Relaxed structures: P4/nmm ThOTe(001) on Fm-3m RbF(100)

1 cell of ThOTe(001) on 1 of RbF(100), with [010] along [011]; the film is strained by −4.3% and −4.3% in the plane and +9.2% along its normal. The learned potential PET-MAD placed the film on the substrate, for up to three pairs of terminations. DFT then relaxed up to 6 Å on each side of the interface, with the rest of the substrate held and the rest of the film rigid, and the same atoms of each slab alone.

The interface (7 F, 6 O, 7 Rb, 6 Te and 6 Th atoms), relaxed in r2SCAN+rVV10:
32
Lattice="3.9514 0 0 0 3.9514 0 0 0 56" pbc="T T F"
Rb 0 0.001 6.604
F 1.975 1.975 6.657
F 0.001 0.005 9.379
Rb 1.985 1.984 9.409
Rb 0 0 12.204
F 1.976 1.976 12.204
F 0 0 14.998
Rb 1.976 1.976 14.998
Rb 0 0 17.792
F 1.976 1.976 17.792
Rb 2.003 1.944 20.584
F 0.027 3.92 20.604
F 2.003 1.952 23.348
Rb 0.028 3.918 23.375
Te 2.019 0.588 26.684
Th 0.043 2.56 28.36
O 0.044 0.582 29.706
O 2.02 2.558 29.707
Th 2.02 0.582 31.053
Te 0.044 2.558 32.693
Te 2.017 0.584 35.141
Th 0.041 2.559 36.756
O 0.044 0.585 38.101
O 2.017 2.558 38.103
Th 2.019 0.583 39.451
Te 0.044 2.558 41.063
Te 2.017 0.584 43.511
Th 0.038 2.559 45.134
O 0.043 0.585 46.469
O 2.019 2.559 46.47
Th 2.014 0.583 47.811
Te 0.042 2.56 49.439

The strained slab of P4/nmm ThOTe(001) alone (6 O, 6 Te and 6 Th atoms), relaxed in r2SCAN+rVV10:
18
Lattice="3.9514 0 0 0 3.9514 0 0 0 35.84" pbc="T T F"
Te 2.022 0.585 6.502
Th 0.046 2.56 8.176
O 0.046 0.585 9.524
O 2.022 2.561 9.524
Th 2.022 0.585 10.873
Te 0.046 2.561 12.512
Te 2.019 0.586 14.96
Th 0.043 2.562 16.575
O 0.047 0.587 17.919
O 2.019 2.56 17.922
Th 2.021 0.585 19.269
Te 0.046 2.561 20.882
Te 2.019 0.586 23.33
Th 0.04 2.561 24.953
O 0.045 0.588 26.288
O 2.021 2.561 26.289
Th 2.016 0.586 27.63
Te 0.044 2.562 29.258
